Relaxed crystal structures

BaLa2CrS5 (I4/mcm), relaxed in PBE:
{"group": "I4/mcm", "cell": {"a": 7.999, "c": 13.699}, "sites": [["Ba", "4a", 0, 0, 0.25], ["La", "8h", 0.1629, 0.6629, 0], ["Cr", "4b", 0, 0.5, 0.25], ["S", "4c", 0, 0, 0], ["S", "16l", 0.1481, 0.6481, 0.3643]]}

BaLa2TiS5 (I4/mcm), relaxed in PBE:
{"group": "I4/mcm", "cell": {"a": 8.014, "c": 13.636}, "sites": [["Ba", "4a", 0, 0, 0.25], ["La", "8h", 0.1605, 0.6605, 0], ["Ti", "4b", 0, 0.5, 0.25], ["S", "4c", 0, 0, 0], ["S", "16l", 0.1515, 0.6515, 0.3617]]}

Ba3MnO5 (I4/mcm), relaxed in PBE:
{"group": "I4/mcm", "cell": {"a": 7.274, "c": 11.987}, "sites": [["Ba", "4a", 0, 0, 0.25], ["Ba", "8h", 0.1787, 0.6787, 0], ["Mn", "4b", 0, 0.5, 0.25], ["O", "4c", 0, 0, 0], ["O", "16l", 0.1298, 0.6298, 0.3482]]}

BaLa2FeS5 (I4/mcm), relaxed in PBE:
{"group": "I4/mcm", "cell": {"a": 8.008, "c": 13.486}, "sites": [["Ba", "4a", 0, 0, 0.25], ["La", "8h", 0.1627, 0.6627, 0], ["Fe", "4b", 0, 0.5, 0.25], ["S", "4c", 0, 0, 0], ["S", "16l", 0.1483, 0.6483, 0.3623]]}

BaLa2FeO5 (I4/mcm), relaxed in PBE:
{"group": "I4/mcm", "cell": {"a": 6.941, "c": 11.665}, "sites": [["Ba", "4a", 0, 0, 0.25], ["La", "8h", 0.1746, 0.6746, 0], ["Fe", "4b", 0, 0.5, 0.25], ["O", "4c", 0, 0, 0], ["O", "16l", 0.1422, 0.6422, 0.3673]]}

SrLa2FeO5 (I4/mcm), relaxed in PBE:
{"group": "I4/mcm", "cell": {"a": 6.881, "c": 11.483}, "sites": [["Sr", "4a", 0, 0, 0.25], ["La", "8h", 0.1729, 0.6729, 0], ["Fe", "4b", 0, 0.5, 0.25], ["O", "4c", 0, 0, 0], ["O", "16l", 0.1468, 0.6468, 0.3644]]}
